Relaxed crystal structures

AuScO2 (R-3m), relaxed in PBEsol:
{"group": "R-3m", "cell": {"a": 3.216, "c": 18.136}, "sites": [["Au", "3a", 0, 0, 0], ["Sc", "3b", 0, 0, 0.5], ["O", "6c", 0, 0, 0.1118]]}

AuScO2 (P63/mmc), relaxed in PBEsol:
{"group": "P6_3/mmc", "cell": {"a": 3.216, "c": 12.088}, "sites": [["Sc", "2a", 0, 0, 0], ["Au", "2c", "1/3", "2/3", 0.25], ["O", "4f", "1/3", "2/3", 0.0822]]}

LiAuO2 (C2/m), relaxed in PBEsol:
{"group": "C2/m", "cell": {"a": 5.97, "b": 2.98, "c": 5.992, "beta": 122.89}, "sites": [["Au", "2a", 0, 0, 0], ["Li", "2d", 0, 0.5, 0.5], ["O", "4i", 0.1559, 0.5, 0.2689]]}
